Relaxed structures from a DFT study of HfZn22 (Fd-3m)

They can include metastable forms and reference structures, such as a clean host or a free molecule. Learned potentials proposed many of the starting structures, and made any amorphous part.

A crystal (HfZn22), relaxed in rev-vdW-DF2:
{"group": "Fd-3m", "origin": 2, "cell": {"a": 14.041}, "sites": [["Hf", "8a", 0.125, 0.125, 0.125], ["Zn", "16c", 0, 0, 0], ["Zn", "16d", 0, 0, 0.5], ["Zn", "48f", 0.0148, 0.375, 0.875], ["Zn", "96g", 0.0619, 0.0619, 0.3186]]}
